Relaxed crystal structures

Sn4P2S (R-3m), relaxed in r2SCAN+rVV10:
{"group": "R-3m", "cell": {"a": 4.049, "c": 34.914}, "sites": [["Sn", "6c", 0, 0, 0.1344], ["Sn", "6c", 0, 0, 0.2861], ["S", "3a", 0, 0, 0], ["P", "6c", 0, 0, 0.4285]]}

Pb4Sb3 (R-3m), relaxed in r2SCAN+rVV10:
{"group": "R-3m", "cell": {"a": 4.462, "c": 39.332}, "sites": [["Pb", "6c", 0, 0, 0.1363], ["Pb", "6c", 0, 0, 0.2887], ["Sb", "3a", 0, 0, 0], ["Sb", "6c", 0, 0, 0.4301]]}

Ho4Se3 (R-3m), relaxed in r2SCAN+rVV10:
{"group": "R-3m", "cell": {"a": 3.899, "c": 39.31}, "sites": [["Ho", "6c", 0, 0, 0.1313], ["Ho", "6c", 0, 0, 0.3785], ["Se", "3a", 0, 0, 0], ["Se", "6c", 0, 0, 0.2464]]}

Pb4P3 (R-3m), relaxed in r2SCAN+rVV10:
{"group": "R-3m", "cell": {"a": 4.097, "c": 37.781}, "sites": [["Pb", "6c", 0, 0, 0.1309], ["Pb", "6c", 0, 0, 0.2908], ["P", "3a", 0, 0, 0], ["P", "6c", 0, 0, 0.4278]]}

Pb2Sn2P3 (R-3m), relaxed in r2SCAN+rVV10:
{"group": "R-3m", "cell": {"a": 3.973, "c": 37.19}, "sites": [["Pb", "6c", 0, 0, 0.1292], ["Sn", "6c", 0, 0, 0.2914], ["P", "3a", 0, 0, 0], ["P", "6c", 0, 0, 0.4201]]}

Pb2Sn2SbP2 (R-3m), relaxed in r2SCAN+rVV10:
{"group": "R-3m", "cell": {"a": 4.122, "c": 37.565}, "sites": [["Pb", "6c", 0, 0, 0.1319], ["Sn", "6c", 0, 0, 0.2847], ["Sb", "3a", 0, 0, 0], ["P", "6c", 0, 0, 0.4258]]}
